Relaxed structures: amorphous As21Ge21Se30S28

A learned potential made each cell by melting and quenching, and DFT then relaxed it at 0 K.

A cell of the glass, with its volume free (As20Ge20S27Se29), relaxed in r2SCAN+rVV10:
96
Lattice="13.8036 0 0 0 13.8036 0 0 0 13.8036" pbc="T T T"
As 8.02 6.47 0.148
S 10.532 10.261 0.451
Ge 12.246 3.473 0.603
S 13.56 8.453 0.64
S 5.948 12.21 0.614
Se 4.108 1.591 0.672
Se 7.849 3.166 0.662
Ge 4.873 10.242 0.907
Se 2.542 10.585 0.986
S 13.665 5.027 1.207
Ge 9.443 1.512 1.394
S 12.665 12.944 1.702
Ge 5.792 2.836 1.816
Ge 10.72 11.887 1.978
As 2.871 4.676 2.084
Ge 4.981 13.651 2.055
S 5.162 4.92 2.287
As 7.711 9.314 2.293
Se 11.193 2.629 2.575
As 8.201 6.878 2.596
Se 8.904 13.339 2.594
As 0.309 7.542 2.838
S 5.515 9.186 2.757
Se 2.615 6.956 2.981
Se 10.544 7.283 3.003
S 3.695 12.431 3.408
Se 6.278 1.253 3.534
As 0.824 2.105 3.483
Se 10.834 10.55 3.899
Se 0.817 9.513 4.125
Se 2.681 3.476 4.172
As 8.84 4.22 4.577
As 1.267 0.033 4.792
As 11.623 12.563 5.009
Ge 10.425 6.072 5.068
Se 12.662 5.233 5.177
As 4.746 12.934 5.396
Se 13.484 1.654 5.549
S 7.027 4.919 5.81
As 12.889 8.999 5.779
S 4.317 7.817 6.103
Se 7.806 9.529 6.17
Se 3.075 0.651 6.269
S 9.734 3.044 6.345
S 9.794 12.89 6.253
As 13.364 11.418 6.419
S 3.962 11.121 6.472
Ge 5.514 9.55 6.884
S 10.247 6.922 7.167
Se 6.515 1.485 7.299
Ge 7.78 3.462 7.311
Se 1.578 4.239 7.432
Ge 13.51 5.729 7.351
As 4.59 6.223 7.619
Se 0.309 8.024 7.611
Ge 8.408 7.97 7.947
Ge 10.372 12.691 8.378
Se 12.602 11.893 8.605
S 6.871 12.355 8.814
Se 4.271 3.245 8.923
S 12.428 4.845 9.131
As 6.349 7.17 9.13
S 5.64 9.304 9.112
Ge 7.596 0.623 9.235
Se 9.933 1.031 9.361
Ge 0.438 3.561 9.411
S 7.922 4.241 9.398
As 8.66 11.174 9.381
Se 0.067 1.233 9.489
Se 3.139 6.95 9.498
S 2.731 12.584 9.506
Ge 6.107 3.309 10.408
As 2.256 0.743 10.546
Ge 3.409 4.843 10.495
As 9.039 8.5 10.494
S 11.119 9.443 10.785
S 9.762 6.407 10.942
S 6.66 1.294 11.158
Se 1.264 9.885 11.247
S 1.513 4.041 11.372
As 2.957 11.61 11.561
Se 8.562 12.016 11.627
S 12.471 12.398 11.894
Se 5.208 4.712 12.087
Ge 10.662 11.119 12.188
S 1.905 13.39 12.503
Se 10.696 4.1 12.734
Se 5.462 8.887 12.882
Ge 0.011 6.314 12.998
As 10.384 6.477 13.122
S 2.388 6.808 13.128
S 10.124 0.785 13.197
Ge 1.697 8.886 13.348
Se 13.71 1.865 13.425
Ge 12.21 0.077 13.535
As 7.791 8.934 13.512

A cell of the glass, with its volume free (As22Ge22S29Se31), relaxed in r2SCAN+rVV10:
104
Lattice="14.3939 0 0 0 14.3939 0 0 0 14.3939" pbc="T T T"
S 7.451 2.654 0.174
As 8.962 9.238 0.245
Se 3.689 3.759 0.318
Se 14.337 4.236 0.252
As 2.901 7.414 0.399
Ge 8.186 0.611 0.766
Se 6.639 6.452 0.836
Ge 0.193 13.861 0.772
Se 10.462 0.038 1.15
Se 5.632 10.111 1.115
S 1.35 11.85 1.156
S 4.487 0.439 1.256
Ge 13.277 8.217 1.559
S 12.231 10.183 1.595
Se 12.006 6.404 2.398
Ge 14.233 10.881 2.434
As 13.873 4.875 2.546
S 8.901 8.819 2.487
As 12.289 2.896 2.772
S 7.695 0.438 2.922
Se 9.044 4.243 2.862
S 0.598 8.808 2.898
Ge 6.781 9.324 3.03
Ge 4.369 1.48 3.29
S 5.495 3.44 3.318
Ge 7.525 2.601 3.544
Se 2.11 2.08 3.559
S 5.685 7.597 3.964
Se 13.673 12.454 4.102
Se 13.46 1.57 4.351
As 10.79 3.843 4.484
Se 3.403 12.878 4.537
Se 6.698 10.692 4.948
Se 10.126 13.809 4.974
As 5.288 14.28 5.023
As 11.945 11.099 5.199
Se 2.931 9.343 5.512
Ge 9.97 1.716 5.579
As 0.512 4.673 5.643
S 7.756 2.125 5.705
Se 13.159 7.675 5.701
As 2.402 2.991 5.813
As 5.358 8.825 5.845
S 4.069 5.874 6.134
As 6.116 4.858 6.224
As 13.801 9.909 6.361
Ge 3.037 11.495 6.447
As 13.519 2.798 6.47
As 11.506 13.081 6.767
Se 4.283 0.846 7.004
Se 1.054 1.481 7.104
S 1.21 12.345 7.487
S 10.522 1.833 7.735
Ge 5.418 2.867 7.694
Se 10.693 9.08 7.664
S 0.872 5.4 7.784
Ge 13.498 6.753 7.841
S 11.529 5.65 8.068
S 6.614 5.967 8.157
S 4.317 11.462 8.314
As 9.008 3.426 8.367
Ge 4.364 5.93 8.37
As 7.655 12.381 8.376
As 12.674 10.088 8.561
Se 10.039 12.636 8.704
Se 7.273 10.003 8.915
Se 7.194 1.993 9.058
Se 3.741 3.784 9.166
Se 3.479 7.907 9.272
Ge 2.514 12.411 9.302
Se 13.899 8.294 9.577
Ge 9.37 9.165 9.614
S 3.161 0.026 10.049
Se 13.592 3.213 9.99
Ge 11.715 4.683 10.052
S 13.787 14.059 10.083
S 8.827 7.123 10.419
As 12.215 1.3 10.494
S 9.806 3.58 10.479
As 6.852 12.581 10.81
Se 1.493 11.329 11.157
Ge 3.273 7.037 11.459
Se 10.728 9.811 11.48
Se 1.346 5.666 11.583
As 4.617 13.745 11.666
S 12.07 5.96 11.842
As 8.087 0.013 11.938
S 5.149 5.931 11.934
Ge 10.421 7.486 11.946
S 10.018 13.163 11.882
Ge 0.355 13.318 11.948
Se 5.158 1.661 11.952
Se 12.286 1.779 12.837
S 3.076 8.693 12.963
S 1.516 0.18 13.299
Ge 11.325 14.119 13.37
Se 13.047 12.421 13.473
Ge 0.912 6.251 13.845
S 13.85 7.981 13.814
S 7.228 13.481 13.863
As 6.654 8.551 13.999
Ge 4.658 5.81 14.114
S 9.923 7.24 14.102
Ge 5.262 2.043 14.3

A cell of the glass, with its volume free (As20Ge20S27Se29), relaxed in r2SCAN+rVV10:
96
Lattice="14.0105 0 0 0 14.0105 0 0 0 14.0105" pbc="T T T"
S 7.988 0.795 0.116
Ge 5.923 1.668 0.103
As 12.082 4.95 0.089
Ge 7.356 12.675 0.135
Ge 13.772 0.179 0.209
As 1.181 8.061 0.32
S 1.992 5.939 0.554
S 8.978 11.341 0.818
S 1.232 12.66 0.904
S 6.284 3.7 1.034
Se 2.892 9.579 1.026
S 11.7 13.716 0.962
S 0.131 2.162 1.169
As 4.26 0.399 1.459
S 5.277 6.971 1.616
Se 10.052 2.878 1.761
Se 5.649 12.466 1.795
As 13.081 10.375 2.044
Se 13.604 8.037 2.166
Ge 3.382 6.013 2.31
S 8.569 6.256 3.028
Se 3.753 3.782 3.087
As 5.713 8.573 3.134
As 8.348 1.926 3.208
Ge 9.97 4.568 3.42
As 3.35 9.414 3.412
Se 11.069 10.39 3.42
Se 9.338 13.809 3.746
Se 12.142 5.403 3.949
Se 2.377 7.305 4.035
As 6.954 5.344 4.439
Se 5.469 0.178 4.794
S 1.354 1.953 4.822
As 2.073 4.086 4.778
S 9.074 3.241 5.001
As 5.373 7.155 5.166
S 0.177 11.592 5.235
Ge 7.656 13.406 5.348
Ge 12.198 10.594 5.498
Se 7.508 11.031 5.671
As 10.355 7.649 6.091
Se 11.784 2.173 6.229
Ge 12.04 4.546 6.153
Se 7.41 6.705 6.344
Se 12.689 8.445 6.306
S 5.534 3.628 6.58
Ge 0.099 2.334 6.662
Ge 4.16 9.652 6.703
Ge 5.736 1.41 6.822
Se 3.37 12.036 6.938
Se 11.009 12.121 6.92
As 3.427 4.281 6.958
Se 7.986 0.82 7.25
Se 0.158 4.674 7.242
Ge 1.268 11.126 7.153
S 10.541 5.718 7.325
S 1.816 8.879 7.324
Ge 9.074 10.858 7.476
Se 9.556 8.685 8.167
S 0.977 1.112 8.288
Ge 2.856 2.351 8.458
S 5.521 9.082 8.496
S 4.52 0.873 8.618
Se 13.924 11.721 9.006
S 7.885 11.882 9.069
Se 13.071 7.414 9.432
Ge 1.166 8.487 9.509
S 7.646 6.561 9.865
Se 2.672 3.746 10.376
Se 12.059 4.05 10.397
As 6.61 4.587 10.351
Ge 4.39 9.02 10.377
Se 2.85 7.19 10.497
As 0.957 10.55 10.809
Se 3.295 11.102 10.802
As 13.637 5.766 11.107
Ge 8.543 11.372 11.127
S 9.292 9.308 11.506
Se 10.425 12.754 11.548
As 2.135 0.282 11.692
Ge 7.596 7.825 11.698
S 8.145 3.613 11.761
Se 5.148 1.542 11.88
S 13.912 0.209 11.995
S 5.266 5.253 12.047
S 6.663 12.114 12.096
S 5.66 8.786 12.21
As 2.964 2.493 12.403
As 11.6 3.08 12.516
S 12.392 6.69 12.746
As 13.906 3.445 13.334
Ge 7.074 4.833 13.29
Se 8.31 6.802 13.727
As 3.075 13.041 13.68
Ge 10.838 12.04 13.76
Se 12.074 10.054 13.885

A cell of the glass, with its volume free (As22Ge22S29Se31), relaxed in r2SCAN+rVV10:
104
Lattice="14.3329 0 0 0 14.3329 0 0 0 14.3329" pbc="T T T"
Ge 2.385 10.181 0.09
Se 11.965 6.849 0.229
Se 3.499 7.985 0.252
S 6.806 10.194 0.262
Se 6.414 3.217 0.666
As 4.865 11.084 0.771
Ge 10.876 8.826 1.04
Se 1.142 13.305 1.329
Se 5.141 13.428 1.313
Ge 13.703 0.521 1.361
S 8.908 1.186 1.614
As 5.253 5.168 1.607
Se 12.659 10.261 1.7
As 2.417 0.961 1.772
Se 2.947 4.431 1.788
As 9.777 4.86 2.224
S 0.568 2.181 2.285
S 2.235 10.518 2.406
As 7.965 3.025 2.505
Se 11.728 3.457 2.464
Ge 7.339 9.946 2.531
S 12.044 13.969 2.518
Se 9.216 8.349 2.626
Ge 10.693 1.374 2.911
As 4.42 10.016 3.016
Se 1.086 7.758 3.247
Se 8.37 12.123 3.156
Ge 6.227 13.011 3.426
Ge 13.564 9.172 3.642
S 5.294 4.572 3.773
As 13.924 5.981 3.989
S 6.4 0.634 4.542
As 7.134 5.722 4.498
S 4.838 11.625 4.545
Se 12.157 7.527 4.593
Se 2.576 0.267 4.696
As 6.349 8.053 4.878
S 10.011 1.113 5.037
S 14.107 10.831 5.019
As 12.061 11.837 5.04
As 2.243 2.646 5.205
S 13.431 2.18 5.285
S 10.621 4.636 5.593
Ge 4.622 0.69 5.901
S 0.461 5.393 6.026
S 8.257 8.26 6.015
Ge 11.381 2.563 6.068
S 3.682 6.372 6.157
S 4.13 2.78 6.483
S 6.976 4.796 6.54
Se 10.689 10.625 6.58
As 1.657 7.098 6.913
As 4.883 8.108 6.867
As 0.489 2.482 7.044
Ge 9.112 4.694 7.216
As 11.936 12.447 7.445
S 0.661 0.297 7.673
Se 5.101 13.762 7.879
Ge 7.138 7.8 8.045
S 13.813 11.416 8.294
Se 11.486 2.188 8.367
Se 9.562 6.66 8.564
Se 7.141 9.988 8.869
As 9.269 2.969 8.985
Se 1.842 5.975 9.048
Se 12.896 7.949 9.252
Se 6.154 3.153 9.447
Ge 4.962 1.077 9.594
Ge 1.229 0.768 9.768
S 1.884 9.618 9.805
S 3.008 2.098 9.929
S 10.503 10.239 10.015
S 8.603 13.127 10.038
Ge 0.695 7.744 10.134
As 9.993 5.001 10.323
Se 6.292 6.767 10.439
As 3.858 8.639 10.351
Ge 13.696 12.173 10.371
S 12.042 13.666 10.525
Se 14.073 2.458 10.571
Ge 10.396 12.222 11.038
Se 1.432 13.166 11.065
Ge 7.022 9.255 11.25
As 11.898 8.978 11.284
Ge 7.85 5.378 11.558
S 4.84 10.161 11.625
Se 5.433 14.246 11.642
Ge 7.806 14.176 11.821
As 6.624 3.213 11.863
Se 8.718 2.038 12.143
Se 13.472 10.609 12.138
Se 3.771 5.043 12.244
S 0.743 7.323 12.319
Ge 2.993 7.349 12.383
Ge 0.176 2.226 12.864
Se 2.474 1.647 13.443
Se 9.805 9.778 13.449
As 10.299 12.153 13.517
Se 8.324 6.502 13.615
S 12.878 0.968 13.674
S 0.165 4.283 13.722
S 8.221 13.039 13.693
Ge 2.39 4.072 13.861
As 10.258 5.168 14.152

A cell of the glass, with its volume free (As20Ge20S27Se29), relaxed in r2SCAN+rVV10:
96
Lattice="13.9179 0 0 0 13.9179 0 0 0 13.9179" pbc="T T T"
Se 8.07 0.576 0.117
S 0.349 9.603 0.66
Se 13.869 3.94 0.774
As 13.634 0.262 0.903
Ge 11.618 3.164 0.943
S 6.078 11.475 0.968
Se 6.881 7.774 1.07
As 2.505 9.244 1.247
Se 11.457 0.921 1.648
Se 5.418 3.567 1.68
Se 9.794 11.275 1.686
Ge 7.917 12.659 1.668
Se 2.291 6.947 1.986
Ge 2.429 12.923 2.332
As 5.152 1.27 2.375
S 10.312 4.157 2.473
S 2.888 1.217 2.598
Se 0.144 12.887 2.917
S 12.707 6.747 3.074
As 5.136 9.42 3.17
As 4.231 11.825 3.637
S 9.351 7.752 3.717
Se 8.271 13.776 3.747
S 13.49 3.197 3.897
Ge 11.928 4.813 3.883
S 12.079 10.131 3.942
S 6.996 10.276 4.159
Ge 2.531 6.978 4.368
Ge 11.468 8.033 4.407
As 7.608 3.146 4.584
As 5.391 1.934 4.781
S 2.792 4.793 4.823
Se 4.58 8.037 5.051
As 6.31 13.599 5.206
As 8.051 8.628 5.341
Se 2.772 11.627 5.494
S 1.052 8.181 5.56
As 0.884 3.787 5.661
Se 1.869 1.607 5.81
Se 6.848 5.076 5.845
Ge 11.475 10.937 5.935
S 11.615 13.157 5.889
Se 10.977 5.025 6.04
S 8.964 2.117 6.081
As 11.587 7.263 6.74
Se 9.32 10.204 6.725
As 0.079 6.62 6.884
As 4.532 10.858 6.972
Ge 7.488 0.756 7.085
S 13.122 10.105 7.169
Ge 12.678 13.467 7.855
Ge 6.827 4.153 8.01
Se 12.76 1.893 8.095
Se 1.075 13.022 8.12
As 1.258 1.511 8.151
Se 5.778 2.051 8.163
S 4.643 12.798 8.228
Se 2.99 9.569 8.277
As 8.669 13.079 8.575
S 0.615 7.35 8.995
S 8.764 4.057 9.069
Se 5.365 5.665 9.116
Ge 9.434 6.283 9.075
Se 6.619 9.781 9.316
Ge 12.96 10.526 9.442
Ge 6.457 12.18 9.4
S 11.666 12.423 9.528
S 11.474 5.34 9.678
As 4.505 8.879 10.043
Se 9.034 0.776 10.329
Ge 12.682 7.095 10.265
Se 11.28 8.979 10.319
S 0.264 3.225 10.961
Se 1.527 10.702 11.047
As 2.338 3.945 11.196
Ge 6.285 5.353 11.273
Se 7.992 7.009 11.508
S 6.067 12.848 11.487
S 9.52 11.45 11.827
S 6.826 3.268 11.897
As 3.79 10.374 11.963
Ge 8.207 13.275 12.019
S 13.539 6.677 12.304
Ge 13.123 4.501 12.511
Se 3.07 2.289 12.717
Se 10.87 3.74 12.667
S 4.626 5.654 12.746
S 3.439 8.518 13.216
Ge 0.76 11.333 13.213
Se 12.719 12.618 13.203
Ge 5.05 3.52 13.272
As 6.689 9.731 13.57
Ge 9.108 10.19 13.641
S 10.296 8.284 13.672
As 8.724 6.702 13.868
Se 2.655 12.634 13.896

A cell of the glass, with its volume free (As22Ge22S29Se31), relaxed in r2SCAN+rVV10:
104
Lattice="14.3425 0 0 0 14.3425 0 0 0 14.3425" pbc="T T T"
Se 6.915 9.412 0.048
As 5.578 5.988 0.061
Ge 4.686 10.174 0.143
S 1.05 6.168 0.212
S 14.286 9.15 0.232
S 1.518 12.279 0.362
S 7.723 13.168 0.596
Ge 2.754 4.865 0.853
Se 9.385 5.702 0.943
As 1.92 8.151 0.907
Se 13.482 0.669 1.53
S 7.209 2.556 1.464
Ge 7.235 4.848 1.57
S 2.094 3.014 1.896
S 4.156 6.294 1.866
Se 4.552 14.278 1.9
Ge 3.03 12.505 2.004
Ge 0.092 12.912 1.966
As 12.627 4.654 2.257
Ge 13.672 9.621 2.305
S 4.16 10.571 2.286
S 12.69 11.609 2.421
As 10.965 2.906 2.615
As 10.378 5.23 3.086
S 12.229 8.177 3.241
S 1.588 12.998 3.644
S 9.967 13.752 3.685
Se 7.159 5.795 3.805
Se 1.096 9.447 3.875
As 2.328 3.521 4.112
As 8.891 11.797 4.098
Se 5.707 2.278 4.398
Ge 13.386 4.58 4.588
As 3.509 1.397 4.735
As 4.983 5.476 4.873
Ge 13.766 8.113 4.877
S 4.138 7.585 5.048
As 11.163 2.344 5.061
Se 0.319 2.638 5.068
Se 8.738 2.561 5.191
S 0.406 6.175 5.337
Se 7.038 12.996 5.3
Ge 8.843 0.239 5.44
S 10.166 10.946 5.742
S 11.655 4.31 6.003
Se 3.668 10.871 5.974
S 13.126 13.373 6.063
Se 7.297 9.485 6.388
Ge 5.041 9.006 6.516
S 12.64 9.077 6.549
As 0.335 11.898 6.804
As 5.971 2.537 6.861
Ge 11.242 12.548 6.915
Se 3.686 1.86 7.101
As 6.085 5.071 7.099
S 1.39 8.563 7.426
S 9.895 14.26 7.384
Ge 7.5 11.705 7.639
Se 1.903 13.646 7.558
Ge 3.61 12.03 8.028
S 2.555 4.949 8.109
As 13.771 8.905 8.52
S 13.519 5.646 8.666
Se 10.392 7.777 8.734
S 4.826 8.286 8.659
S 5.605 12.673 8.683
Se 8.449 4.79 8.933
S 11.594 11.651 8.911
As 4.58 5.21 9.092
As 13.854 11.395 9.114
Ge 2.733 8.835 9.159
Ge 1.158 5.649 9.713
Se 13.544 1.531 9.761
Se 5.106 2.842 9.778
S 2.648 10.95 9.814
Ge 11.778 6.313 9.996
Se 10.613 4.274 10.309
Se 8.615 1.235 10.448
Ge 7.387 3.286 10.366
As 1.422 1.802 10.549
Se 7.825 10.286 10.605
Ge 9.705 8.858 10.754
Se 1.828 7.566 10.942
Ge 12.924 3.427 11.171
Se 1.153 4.088 11.571
As 11.841 9.636 11.734
Se 12.376 7.284 12.121
As 6.74 8.629 12.08
Se 8.741 7.315 12.279
Se 12.481 13.202 12.394
Se 7.494 4.263 12.531
Se 1.493 0.682 12.674
Se 5.461 0.941 12.693
As 9.397 1.159 12.734
As 8.741 13.103 12.892
S 4.517 11.968 13.151
S 12.613 2.686 13.306
Ge 13.578 0.704 13.493
Se 4.229 4.242 13.462
S 3.28 8.758 13.475
Ge 7.318 2.156 13.607
Se 10.828 10.134 13.869
As 10.888 12.56 14.079
Ge 5.636 13.553 14.257
